Relaxed surfaces of YFeB4 (Pbam)

Miller indices refer to the conventional cell with roughly a = 5.9 Å, b = 11.4 Å, c = 3.4 Å. A slab's termination, or an adsorbate's site, needn't be the most stable one. Unless it was free, the lattice is the bulk crystal's, which may come from another functional.

A (201) slab (80 B, 20 Fe and 20 Y atoms), relaxed in r2SCAN:
120
Lattice="9.026 0 0 0 11.4066 0 0 0 26.1822" pbc="T T F"
B 4.21 2.049 7.881
B 8.723 3.654 7.881
Y 6.921 1.709 7.987
Y 2.408 3.994 7.987
B 0.165 0.546 8.212
B 4.487 0.484 8.151
B 4.678 5.157 8.212
B 9 5.22 8.151
Fe 2.412 1.01 8.261
Fe 6.925 4.693 8.261
B 0.482 2.188 8.412
B 4.995 3.516 8.412
B 5.218 7.877 8.948
B 0.705 9.232 8.949
B 1.167 6.1 9.127
B 5.565 6.266 9.057
Y 7.938 7.406 9.085
Y 3.425 9.703 9.085
B 1.052 10.844 9.057
B 5.68 11.01 9.127
Fe 3.468 6.678 9.167
Fe 7.981 10.432 9.167
B 1.49 7.798 9.503
B 6.003 9.312 9.503
B 1.699 2.118 9.902
B 6.212 3.585 9.902
B 2.005 0.375 10.256
B 6.652 0.519 10.283
Fe 8.884 0.973 10.328
Fe 4.371 4.73 10.328
B 2.139 5.184 10.283
B 6.518 5.328 10.256
Y 4.362 1.744 10.415
Y 8.875 3.959 10.415
B 6.97 2.152 10.733
B 2.457 3.551 10.733
B 2.675 7.882 10.915
B 7.188 9.227 10.915
B 2.996 6.224 11.337
B 7.509 10.886 11.337
Fe 0.796 6.661 11.359
Fe 5.309 10.449 11.359
B 7.608 6.081 11.464
Y 5.324 7.404 11.451
Y 0.811 9.706 11.451
B 3.095 11.028 11.464
B 7.932 7.793 11.792
B 3.419 9.317 11.792
B 8.134 2.081 12.124
B 3.621 3.623 12.124
B 8.458 0.37 12.462
Fe 6.254 0.961 12.549
Fe 1.741 4.742 12.549
B 3.945 5.333 12.462
B 4.035 0.525 12.605
Y 1.744 1.722 12.564
Y 6.257 3.981 12.564
B 8.548 5.178 12.605
B 4.375 2.169 13.018
B 8.888 3.534 13.018
B 0.071 7.872 13.164
B 4.584 9.238 13.164
B 0.411 6.229 13.578
Fe 7.217 6.665 13.633
Y 2.701 7.426 13.618
Y 7.214 9.684 13.618
Fe 2.704 10.445 13.633
B 4.924 10.881 13.578
B 5.014 6.074 13.72
B 0.501 11.036 13.72
B 5.338 7.784 14.059
B 0.825 9.326 14.059
B 5.54 2.089 14.391
B 1.027 3.614 14.391
B 5.864 0.378 14.718
Y 8.148 1.701 14.731
Y 3.635 4.003 14.731
B 1.351 5.325 14.718
B 1.45 0.52 14.845
Fe 3.65 0.958 14.823
Fe 8.163 4.745 14.823
B 5.963 5.183 14.845
B 1.771 2.179 15.268
B 6.284 3.524 15.267
B 6.502 7.856 15.449
B 1.989 9.254 15.449
Y 0.084 7.447 15.767
Y 4.597 9.663 15.767
B 2.441 6.078 15.926
B 6.82 6.222 15.9
Fe 4.588 6.676 15.854
Fe 0.075 10.434 15.854
B 2.307 10.888 15.899
B 6.954 11.032 15.926
B 2.747 7.821 16.28
B 7.26 9.289 16.28
B 2.956 2.094 16.679
B 7.469 3.609 16.679
Fe 0.978 0.974 17.015
Fe 5.491 4.729 17.015
B 3.279 0.397 17.056
B 7.907 0.562 17.126
Y 5.534 1.703 17.097
Y 1.021 4 17.097
B 3.394 5.141 17.125
B 7.792 5.307 17.056
B 8.254 2.174 17.234
B 3.741 3.529 17.234
B 3.964 7.891 17.77
B 8.477 9.219 17.77
Fe 2.034 6.714 17.922
Fe 6.547 10.396 17.921
B 4.281 6.249 17.97
B 8.985 6.187 18.032
B 4.472 10.923 18.032
B 8.794 10.861 17.97
Y 6.55 7.413 18.195
Y 2.037 9.697 18.195
B 0.236 7.752 18.301
B 4.749 9.358 18.301

A (221) slab (80 B, 20 Fe and 20 Y atoms, net moment 1.7 μB), relaxed in r2SCAN with the first 47 atoms held:
120
Lattice="9.026 0 0 -3.8491 12.249 0 0 0 25.7289" pbc="T T F"
B 3.092 8.016 10.871
B 5.016 2.582 11.141
B 0.399 2.776 11.087
B -2.046 10.651 11.124
Fe 7.208 3.162 11.287
B 0.054 4.452 11.314
Y 3.673 0.258 11.368
Fe 8.189 0.953 11.644
Y 2.698 3.857 11.562
B 2.467 11.912 11.617
B 5.971 1.339 11.844
B 1.354 1.533 11.79
B 4.567 5.713 11.807
B 5.322 4.056 12.099
B -0.571 8.347 12.06
B 4.046 8.453 12.23
Fe -2.762 8.872 12.346
Y -1.815 5.981 12.394
B -0.876 10.08 12.357
Y 1.748 9.569 12.615
B 0.809 5.471 12.652
Fe 2.695 6.679 12.663
B 4.912 7.098 12.779
B 0.503 7.203 12.949
B 3.637 11.494 12.911
B 2.428 1.769 13.22
B 6.837 1.962 13.166
B 4.391 9.838 13.202
Fe 4.619 2.349 13.365
B 6.492 3.639 13.392
Y -2.765 11.694 13.447
Y 0.109 3.043 13.641
Fe 5.6 0.139 13.723
B -0.122 11.098 13.695
B 3.383 0.526 13.922
B 7.792 0.719 13.868
B 1.979 4.899 13.885
B 5.867 7.534 14.138
B 2.734 3.243 14.177
B 1.458 7.639 14.309
Fe 3.676 8.059 14.425
B 5.561 9.266 14.436
Y 4.622 5.168 14.472
B 7.247 4.657 14.731
Fe 0.106 5.865 14.741
Y -0.84 8.756 14.694
B 2.324 6.285 14.857
B 0.861 7.171 7.847
B 4.48 10.02 8.044
B 1.458 5.744 8.182
Y 3.438 7.613 8.196
B 0.218 10.089 8.201
B 1.104 8.712 8.3
Fe 2.452 10.483 8.362
Y -2.082 11.284 8.39
B 4.249 11.58 8.407
Fe -1.011 8.353 8.479
B 5.676 8.922 8.613
B 6.19 7.333 8.745
B 3.593 0.866 8.933
B 0.52 11.553 8.943
B 2.805 3.477 9.063
Y 6.334 1.137 9.223
B 7.711 3.449 9.175
Fe 0.801 4.014 9.239
B 2.676 5.187 9.185
Y 5.353 4.653 9.43
B -0.119 0.471 9.492
Fe 1.802 1.768 9.632
B -0.356 2.151 9.587
B 3.918 2.335 9.664
B -1.794 6.485 9.72
B -1.113 4.907 9.986
B 2.017 9.157 9.96
B -2.369 9.282 10.063
Fe -0.154 9.701 10.289
B 1.709 10.914 10.292
Y 0.798 6.815 10.389
B 3.452 6.262 10.54
Fe 5.277 7.496 10.604
Y 4.379 10.391 10.639
B -1.531 7.924 10.678
B 1.052 0.056 10.825
B 6.955 6.409 15.023
B 1.039 10.672 15.016
B -0.138 0.969 15.272
B 4.226 1.132 15.29
B 1.789 9.028 15.313
Fe 2.016 1.514 15.407
Y 3.649 10.879 15.424
B 3.891 2.812 15.541
Y 6.516 2.22 15.744
B -2.704 10.262 15.767
Fe -0.855 11.56 15.787
B -0.599 4.072 16.026
B -2.999 11.979 16.004
B 1.351 12.145 16.024
B 0.121 2.466 16.26
B 3.262 6.723 16.334
B -1.112 6.846 16.474
Fe 1.012 7.251 16.506
Y 1.991 4.328 16.623
B 2.958 8.462 16.608
B 4.638 3.93 16.732
Fe 6.523 5.083 16.702
B -0.248 5.5 16.843
Y 5.537 7.92 16.853
B 4.416 5.521 16.988
B -1.502 9.809 17.15
B -0.716 8.298 17.17
B 6.373 0.063 17.321
Fe 8.466 0.674 17.426
B 1.23 1.915 17.412
B 1.598 0.308 17.553
B 3.768 9.621 17.69
Y 1.076 10.092 17.712
Fe 5.554 10.743 17.72
Y 3.861 1.371 17.813
B -1.254 11.29 17.938
B 3.556 11.216 18.029

A (101) slab (64 B, 16 Fe and 16 Y atoms, net moment 4.2 μB), relaxed in r2SCAN:
96
Lattice="6.8135 0 0 0 11.4066 0 0 0 26.9918" pbc="T T F"
Y 5.731 1.651 7.948
B 1.782 9.385 7.896
Fe 5.53 4.682 8.105
B 2.003 11.027 8.102
B 3.491 6.643 8.185
B 2.815 8.104 8.202
B 3.475 0.371 8.642
B 3.138 1.997 8.598
Y 0.286 7.396 8.607
B 3.597 5.106 8.777
Fe 0.249 10.379 8.8
B 4.002 3.447 8.898
B 4.328 7.922 9.127
Y 1.44 3.928 9.324
B 4.767 6.273 9.372
B 4.957 11.006 9.363
Fe 1.51 0.969 9.504
B 5.376 9.293 9.625
B 5.66 3.582 9.871
B 6.076 5.365 10.09
B 6.207 0.525 10.173
Fe 2.714 6.685 10.196
Y 2.819 9.727 10.214
B 6.668 2.168 10.424
B 0.106 9.204 10.602
Fe 4.05 4.721 10.853
B 0.682 6.074 10.899
B 0.541 10.88 10.895
Y 4.036 1.689 10.966
B 1.096 7.793 11.167
B 1.396 2.101 11.383
B 1.799 0.374 11.641
B 1.946 5.167 11.635
Y 5.294 7.407 11.645
Fe 5.308 10.426 11.612
B 2.39 3.53 11.938
B 2.648 7.874 12.093
B 3.093 6.227 12.348
Fe 6.57 0.962 12.401
Y 6.576 4.001 12.378
B 3.233 11.04 12.458
B 3.65 9.313 12.678
B 3.954 3.613 12.844
B 4.36 5.335 13.086
Fe 1.024 6.669 13.113
Y 1.028 9.68 13.12
B 4.502 0.528 13.175
B 4.951 2.178 13.435
B 5.202 9.229 13.557
B 5.651 10.879 13.816
Y 2.312 1.727 13.872
Fe 2.316 4.738 13.879
B 5.794 6.072 13.906
B 6.2 7.794 14.148
B 6.504 2.094 14.313
B 0.107 0.367 14.533
B 0.247 5.179 14.644
Y 3.577 7.406 14.613
Fe 3.583 10.445 14.591
B 0.692 3.532 14.899
B 0.95 7.877 15.054
Y 4.86 4 15.347
Fe 4.846 0.981 15.38
B 1.395 6.24 15.356
B 1.541 11.032 15.35
B 1.944 9.306 15.609
B 2.244 3.614 15.825
Y 6.117 9.718 16.025
B 2.799 0.526 16.096
B 2.658 5.333 16.093
Fe 6.104 6.686 16.139
B 3.234 2.203 16.39
B 3.486 9.238 16.567
Y 0.521 1.68 16.778
Fe 0.626 4.722 16.796
B 3.946 10.882 16.819
B 4.078 6.041 16.902
B 4.493 7.824 17.12
B 4.777 2.114 17.367
Fe 1.83 10.437 17.487
B 5.197 0.401 17.629
B 5.387 5.134 17.62
Y 1.9 7.479 17.668
B 5.826 3.484 17.864
B 6.152 7.96 18.094
Fe 3.091 1.027 18.191
B 6.557 6.3 18.215
Y 3.054 4.011 18.384
B 0.202 9.41 18.394
B 6.679 11.035 18.35
B 0.525 3.302 18.79
B 6.662 4.764 18.807
B 1.337 0.38 18.89
Fe 4.624 6.725 18.886
Y 4.423 9.756 19.043
B 1.558 2.022 19.095
